Relaxed structures from a DFT study of the step SiH3* → SiH* + H2(g) (at two bonded surface atoms (Ge-SiH3 and Ge-H)) on otherwise H-covered Ge(110)

They can include metastable forms, forms that only their symmetry keeps from distorting, and reference structures, such as a clean host or a free molecule. Many lattices were held, and may come from another functional. Learned potentials proposed many of the starting structures, and made any amorphous part.

A slab (60 Ge, 26 H and 1 Si atoms), relaxed in r2SCAN+rVV10 with the first 24 atoms held:
87
Lattice="12.0007 0 0 0 11.3144 0 0 0 22" pbc="T T F"
H 0 0.889 4.75
H 4 0.889 4.75
H 8.001 0.889 4.75
H 2 3.354 4.75
H 6 3.354 4.75
H 10.001 3.354 4.75
H 0 6.546 4.75
H 4 6.546 4.75
H 8.001 6.546 4.75
H 2 9.011 4.75
H 6 9.011 4.75
H 10.001 9.011 4.75
Ge 0 0 6.007
Ge 4 0 6.007
Ge 8.001 0 6.007
Ge 2 4.243 6.007
Ge 6 4.243 6.007
Ge 10.001 4.243 6.007
Ge 0 5.657 6.007
Ge 4 5.657 6.007
Ge 8.001 5.657 6.007
Ge 2 9.9 6.007
Ge 6 9.9 6.007
Ge 10.001 9.9 6.007
Ge 0.001 1.415 7.99
Ge 4 1.413 7.994
Ge 8 1.415 7.99
Ge 2.002 2.829 7.991
Ge 5.999 2.829 7.991
Ge 10.001 2.828 7.99
Ge 0.002 7.071 7.991
Ge 4 7.07 7.998
Ge 7.998 7.072 7.991
Ge 2.001 8.484 7.99
Ge 5.999 8.485 7.991
Ge 10 8.483 7.99
Ge 2.004 4.239 9.989
Ge 5.997 4.239 9.99
Ge 10.001 4.247 9.98
Ge 0.003 5.659 9.987
Ge 4 5.663 10.006
Ge 7.998 5.658 9.987
Ge 2 9.894 9.987
Ge 6 9.895 9.988
Ge 10.001 9.894 9.986
Ge -0.001 11.312 9.983
Ge 4 11.31 9.991
Ge 8.002 11.312 9.984
Ge 4 1.394 11.999
Ge 8.008 1.42 11.973
Ge 11.994 1.42 11.972
Ge 2.002 2.816 11.979
Ge 5.998 2.815 11.979
Ge 10.001 2.84 11.976
Ge -0.001 7.068 11.989
Ge 4 7.079 12.015
Ge 8.002 7.068 11.988
Ge 1.995 8.49 11.992
Ge 6.006 8.49 11.992
Ge 10.001 8.487 11.988
Ge 2.009 4.247 13.949
Ge 5.991 4.247 13.948
Ge 8.011 0.007 13.955
Ge 11.99 0.008 13.954
Ge 10.001 4.257 13.963
Ge 0.007 5.636 13.964
Ge 7.993 5.637 13.964
Ge 4 5.653 14.002
Ge 1.973 9.923 13.965
Ge 6.027 9.923 13.965
Ge 10.001 9.923 13.961
Ge 4 11.279 13.987
H 4 0.877 15.24
H 8.011 0.911 15.213
H 11.99 0.912 15.213
H 10.001 3.344 15.216
H 2.009 3.353 15.216
H 5.991 3.353 15.216
H 0.014 6.542 15.222
H 7.986 6.543 15.222
H 1.904 9.023 15.215
H 6.096 9.022 15.215
H 10.001 9.026 15.225
Si 4.002 6.71 16.148
H 3.998 8.189 16.099
H 2.795 6.254 16.887
H 5.213 6.26 16.882

A slab (60 Ge, 26 H and 1 Si atoms), relaxed in rev-vdW-DF2 with the first 24 atoms held:
87
Lattice="12.0007 0 0 0 11.3144 0 0 0 22" pbc="T T F"
H 0 0.889 4.75
H 4 0.889 4.75
H 8.001 0.889 4.75
H 2 3.354 4.75
H 6 3.354 4.75
H 10.001 3.354 4.75
H 0 6.546 4.75
H 4 6.546 4.75
H 8.001 6.546 4.75
H 2 9.011 4.75
H 6 9.011 4.75
H 10.001 9.011 4.75
Ge 0 0 6.007
Ge 4 0 6.007
Ge 8.001 0 6.007
Ge 2 4.243 6.007
Ge 6 4.243 6.007
Ge 10.001 4.243 6.007
Ge 0 5.657 6.007
Ge 4 5.657 6.007
Ge 8.001 5.657 6.007
Ge 2 9.9 6.007
Ge 6 9.9 6.007
Ge 10.001 9.9 6.007
Ge 0.001 1.404 8.036
Ge 4 1.401 8.039
Ge 7.999 1.404 8.036
Ge 2.003 2.842 8.036
Ge 5.998 2.842 8.036
Ge 10 2.84 8.035
Ge 0.002 7.059 8.037
Ge 4 7.057 8.045
Ge 7.998 7.059 8.037
Ge 2.001 8.495 8.035
Ge 6 8.495 8.035
Ge 10.001 8.492 8.034
Ge 4 0.004 10.082
Ge 8.002 0.006 10.076
Ge 11.999 0.006 10.076
Ge 2.005 4.231 10.083
Ge 5.995 4.231 10.084
Ge 10.001 4.24 10.073
Ge 0.004 5.67 10.084
Ge 4 5.678 10.107
Ge 7.997 5.67 10.084
Ge 2 9.883 10.08
Ge 6 9.883 10.08
Ge 10.001 9.881 10.078
Ge 4 1.379 12.138
Ge 8.011 1.409 12.111
Ge 11.991 1.409 12.111
Ge 2.003 2.828 12.119
Ge 5.998 2.828 12.119
Ge 10.001 2.86 12.12
Ge 0 7.054 12.136
Ge 8.001 7.054 12.136
Ge 1.993 8.505 12.138
Ge 6.008 8.506 12.138
Ge 10.001 8.498 12.131
Ge 4 7.07 12.172
Ge 8.008 0.024 14.149
Ge 11.992 0.024 14.149
Ge 2.018 4.233 14.148
Ge 5.983 4.233 14.147
Ge 10.001 4.243 14.169
Ge 0.011 5.648 14.17
Ge 7.989 5.648 14.17
Ge 4.001 5.67 14.213
Ge 1.972 9.915 14.157
Ge 6.028 9.916 14.157
Ge 10 9.909 14.162
Ge 4 11.288 14.182
H 4 0.938 15.423
H 8.005 0.981 15.395
H 11.995 0.981 15.395
H 2.018 3.285 15.404
H 5.983 3.285 15.403
H 10.001 3.272 15.406
H 0.02 6.608 15.416
H 7.981 6.608 15.416
H 1.894 8.967 15.388
H 6.106 8.967 15.388
H 10 8.96 15.414
H 3.997 8.226 16.334
Si 4.003 6.736 16.376
H 2.788 6.268 17.115
H 5.225 6.277 17.108

A slab (60 Ge, 26 H and 1 Si atoms), relaxed in PBEsol with the first 24 atoms held:
87
Lattice="12.0007 0 0 0 11.3144 0 0 0 22" pbc="T T F"
H 0 0.889 4.75
H 4 0.889 4.75
H 8.001 0.889 4.75
H 2 3.354 4.75
H 6 3.354 4.75
H 10.001 3.354 4.75
H 0 6.546 4.75
H 4 6.546 4.75
H 8.001 6.546 4.75
H 2 9.011 4.75
H 6 9.011 4.75
H 10.001 9.011 4.75
Ge 0 0 6.007
Ge 4 0 6.007
Ge 8.001 0 6.007
Ge 2 4.243 6.007
Ge 6 4.243 6.007
Ge 10.001 4.243 6.007
Ge 0 5.657 6.007
Ge 4 5.657 6.007
Ge 8.001 5.657 6.007
Ge 2 9.9 6.007
Ge 6 9.9 6.007
Ge 10.001 9.9 6.007
Ge 0.001 1.412 8.003
Ge 4 1.41 8.005
Ge 8 1.412 8.003
Ge 2.002 2.834 8.003
Ge 5.999 2.834 8.003
Ge 10 2.833 8.003
Ge 0.001 7.067 8.003
Ge 4 7.066 8.01
Ge 7.999 7.067 8.003
Ge 2 8.488 8.002
Ge 6 8.488 8.002
Ge 10.001 8.486 8.002
Ge 4 0.001 10.016
Ge 8.002 0.003 10.012
Ge 11.999 0.003 10.012
Ge 2.003 4.238 10.017
Ge 5.997 4.238 10.016
Ge 10 4.245 10.011
Ge 0.003 5.664 10.018
Ge 4 5.667 10.034
Ge 7.998 5.664 10.017
Ge 2 9.893 10.013
Ge 6.001 9.893 10.013
Ge 10.001 9.891 10.013
Ge 4 1.393 12.037
Ge 8.007 1.415 12.018
Ge 11.994 1.416 12.018
Ge 2.003 2.822 12.021
Ge 5.998 2.822 12.021
Ge 10 2.845 12.023
Ge -0.001 7.067 12.033
Ge 8.001 7.067 12.033
Ge 1.995 8.497 12.033
Ge 6.006 8.497 12.034
Ge 10.001 8.492 12.031
Ge 4 7.077 12.059
Ge 8.006 0.004 14.013
Ge 11.995 0.004 14.013
Ge 2.014 4.248 14.005
Ge 5.986 4.248 14.004
Ge 10 4.255 14.024
Ge 0.009 5.64 14.022
Ge 7.991 5.64 14.022
Ge 1.981 9.92 14.017
Ge 6.019 9.92 14.017
Ge 10.001 9.918 14.021
Ge 4 11.284 14.036
Ge 4 5.663 14.062
H 4 0.899 15.293
H 8.004 0.928 15.274
H 11.997 0.928 15.274
H 2.014 3.334 15.274
H 5.986 3.334 15.274
H 10 3.322 15.279
H 0.018 6.563 15.285
H 7.983 6.563 15.284
H 1.931 9.001 15.265
H 6.068 9.001 15.266
H 10.001 8.998 15.285
H 3.997 8.231 16.137
Si 4.003 6.737 16.201
H 5.226 6.29 16.947
H 2.787 6.281 16.953

A slab (60 Ge, 24 H and 1 Si atoms), relaxed in r2SCAN+rVV10 with the first 24 atoms held:
85
Lattice="12.0007 0 0 0 11.3144 0 0 0 21" pbc="T T F"
H 0 0.889 4.75
H 4 0.889 4.75
H 8.001 0.889 4.75
H 2 3.354 4.75
H 6 3.354 4.75
H 10.001 3.354 4.75
H 0 6.546 4.75
H 4 6.546 4.75
H 8.001 6.546 4.75
H 2 9.011 4.75
H 6 9.011 4.75
H 10.001 9.011 4.75
Ge 0 0 6.007
Ge 4 0 6.007
Ge 8.001 0 6.007
Ge 2 4.243 6.007
Ge 6 4.243 6.007
Ge 10.001 4.243 6.007
Ge 0 5.657 6.007
Ge 4 5.657 6.007
Ge 8.001 5.657 6.007
Ge 2 9.9 6.007
Ge 6 9.9 6.007
Ge 10.001 9.9 6.007
Ge 0.001 1.415 7.99
Ge 3.997 1.419 7.992
Ge 8.004 1.419 7.992
Ge 1.996 2.828 7.996
Ge 6.001 2.827 7.991
Ge 10.003 2.829 7.991
Ge 3.998 7.071 7.988
Ge 8.004 7.075 7.992
Ge 11.999 7.063 8
Ge 1.997 8.485 7.993
Ge 5.999 8.483 7.978
Ge 10.007 8.493 7.999
Ge 6.002 9.93 9.947
Ge 0.016 0.032 10.006
Ge 3.99 0.017 9.999
Ge 8.009 0.012 9.997
Ge 2.001 4.23 10.004
Ge 5.999 4.225 9.994
Ge 9.987 4.224 9.998
Ge 3.996 5.641 9.97
Ge 7.998 5.649 9.979
Ge 11.995 5.644 10
Ge 1.998 9.904 9.986
Ge 10.014 9.917 9.996
Ge 5.992 8.445 11.878
Ge 3.996 1.416 12.018
Ge 7.974 1.375 12.035
Ge 0.02 1.472 12.004
Ge 5.999 2.827 12.013
Ge 9.985 2.82 12.013
Ge 0.002 7.07 11.987
Ge 4.001 7.056 11.953
Ge 8.013 7.06 11.971
Ge 2.002 8.482 11.972
Ge 10.002 8.485 11.976
Ge 2.037 2.906 12.071
Ge 11.956 0.017 13.947
Ge 5.9 9.811 13.871
Ge 1.915 9.905 13.949
Ge 5.992 4.299 13.955
Ge 10.034 4.27 13.972
Ge 2.121 4.424 14.041
Ge 8.024 5.642 13.958
Ge 0.027 5.678 13.99
Ge 9.992 9.887 13.97
Ge 7.939 11.192 14.014
Ge 3.937 11.252 13.984
Ge 4.134 5.882 14.092
H 5.886 8.564 15.111
H 11.972 0.884 15.231
H 6.001 3.402 15.221
H 10.015 3.372 15.235
H 8.031 6.57 15.198
H 11.946 6.616 15.221
H 1.836 9.018 15.201
H 10.059 8.98 15.223
H 4.023 0.803 15.265
H 7.882 0.76 15.286
H 2.117 3.502 15.289
Si 4.928 7.39 15.895
H 3.703 8.275 15.956

A slab (60 Ge, 24 H and 1 Si atoms), relaxed in rev-vdW-DF2 with the first 24 atoms held:
85
Lattice="12.0007 0 0 0 11.3144 0 0 0 21" pbc="T T F"
H 0 0.889 4.75
H 4 0.889 4.75
H 8.001 0.889 4.75
H 2 3.354 4.75
H 6 3.354 4.75
H 10.001 3.354 4.75
H 0 6.546 4.75
H 4 6.546 4.75
H 8.001 6.546 4.75
H 2 9.011 4.75
H 6 9.011 4.75
H 10.001 9.011 4.75
Ge 0 0 6.007
Ge 4 0 6.007
Ge 8.001 0 6.007
Ge 2 4.243 6.007
Ge 6 4.243 6.007
Ge 10.001 4.243 6.007
Ge 0 5.657 6.007
Ge 4 5.657 6.007
Ge 8.001 5.657 6.007
Ge 2 9.9 6.007
Ge 6 9.9 6.007
Ge 10.001 9.9 6.007
Ge 0.001 1.402 8.036
Ge 3.995 1.409 8.036
Ge 8.003 1.407 8.038
Ge 1.994 2.842 8.042
Ge 6 2.838 8.035
Ge 10.003 2.839 8.036
Ge 11.996 7.05 8.046
Ge 3.997 7.06 8.034
Ge 8.003 7.066 8.037
Ge 1.995 8.495 8.036
Ge 5.997 8.495 8.025
Ge 10.007 8.507 8.045
Ge 5.998 9.924 10.041
Ge 0.02 0.042 10.102
Ge 3.984 0.03 10.092
Ge 8.01 0.023 10.094
Ge 2 4.222 10.098
Ge 5.998 4.218 10.085
Ge 9.983 4.215 10.089
Ge 3.994 5.655 10.07
Ge 7.995 5.664 10.074
Ge 11.992 5.653 10.095
Ge 1.999 9.889 10.08
Ge 10.016 9.909 10.092
Ge 5.987 8.457 12.024
Ge 0.024 1.467 12.143
Ge 9.983 2.832 12.15
Ge 3.998 7.031 12.121
Ge 8.011 7.047 12.12
Ge 0.002 7.057 12.132
Ge 2.005 8.495 12.121
Ge 10.002 8.497 12.121
Ge 3.993 1.409 12.156
Ge 7.972 1.365 12.178
Ge 5.998 2.843 12.15
Ge 2.038 2.93 12.219
Ge 11.958 0.04 14.145
Ge 5.898 9.812 14.06
Ge 1.912 9.899 14.144
Ge 10.033 4.249 14.171
Ge 5.975 4.283 14.152
Ge 2.131 4.42 14.249
Ge 8.019 5.646 14.157
Ge 0.024 5.689 14.191
Ge 9.995 9.879 14.169
Ge 7.936 11.209 14.215
Ge 3.933 11.271 14.18
Ge 4.136 5.906 14.32
H 5.908 8.541 15.315
H 11.978 0.959 15.42
H 5.998 3.324 15.4
H 10.014 3.294 15.419
H 8.033 6.628 15.384
H 11.933 6.682 15.406
H 10.064 8.924 15.414
H 1.839 8.966 15.381
H 7.876 0.829 15.477
H 4.021 0.873 15.452
H 2.122 3.439 15.481
Si 4.956 7.404 16.141
H 3.724 8.304 16.206

A slab (60 Ge, 24 H and 1 Si atoms), relaxed in PBEsol with the first 24 atoms held:
85
Lattice="12.0007 0 0 0 11.3144 0 0 0 21" pbc="T T F"
H 0 0.889 4.75
H 4 0.889 4.75
H 8.001 0.889 4.75
H 2 3.354 4.75
H 6 3.354 4.75
H 10.001 3.354 4.75
H 0 6.546 4.75
H 4 6.546 4.75
H 8.001 6.546 4.75
H 2 9.011 4.75
H 6 9.011 4.75
H 10.001 9.011 4.75
Ge 0 0 6.007
Ge 4 0 6.007
Ge 8.001 0 6.007
Ge 2 4.243 6.007
Ge 6 4.243 6.007
Ge 10.001 4.243 6.007
Ge 0 5.657 6.007
Ge 4 5.657 6.007
Ge 8.001 5.657 6.007
Ge 2 9.9 6.007
Ge 6 9.9 6.007
Ge 10.001 9.9 6.007
Ge 0 1.411 8.002
Ge 3.997 1.416 8.002
Ge 8.004 1.416 8.003
Ge 1.996 2.832 8.008
Ge 6.001 2.831 8.002
Ge 10.003 2.833 8.004
Ge 3.999 7.069 8
Ge 8.005 7.071 8.004
Ge 11.998 7.057 8.013
Ge 1.996 8.489 8.005
Ge 5.999 8.488 7.993
Ge 10.008 8.499 8.013
Ge 0.017 0.04 10.039
Ge 3.985 0.024 10.025
Ge 8.011 0.018 10.026
Ge 2.001 4.225 10.032
Ge 6 4.222 10.02
Ge 9.986 4.217 10.03
Ge 3.995 5.644 9.996
Ge 11.995 5.644 10.028
Ge 7.999 5.652 10.007
Ge 1.997 9.9 10.014
Ge 6 9.934 9.973
Ge 10.017 9.917 10.025
Ge 5.99 8.45 11.915
Ge 4.001 7.048 11.997
Ge 0.003 7.067 12.027
Ge 8.011 7.057 12.015
Ge 2.005 8.487 12.017
Ge 10.003 8.488 12.018
Ge 3.993 1.415 12.059
Ge 7.969 1.367 12.084
Ge 0.021 1.474 12.053
Ge 5.998 2.832 12.054
Ge 9.978 2.824 12.065
Ge 2.038 2.92 12.122
Ge 5.891 9.801 13.926
Ge 11.957 0.018 14.008
Ge 5.982 4.296 14.01
Ge 10.031 4.276 14.036
Ge 8.014 5.648 14.018
Ge 0.026 5.688 14.047
Ge 1.918 9.901 14.008
Ge 9.992 9.884 14.027
Ge 3.936 11.254 14.036
Ge 2.13 4.44 14.1
Ge 7.929 11.184 14.074
Ge 4.143 5.901 14.155
H 5.925 8.546 15.185
H 4.025 0.823 15.322
H 11.972 0.901 15.298
H 5.995 3.378 15.277
H 10.016 3.36 15.303
H 7.996 6.595 15.262
H 11.942 6.653 15.274
H 1.874 8.996 15.261
H 10.061 8.954 15.281
H 7.87 0.77 15.35
H 2.128 3.5 15.353
Si 4.931 7.409 15.948
H 3.701 8.321 15.968
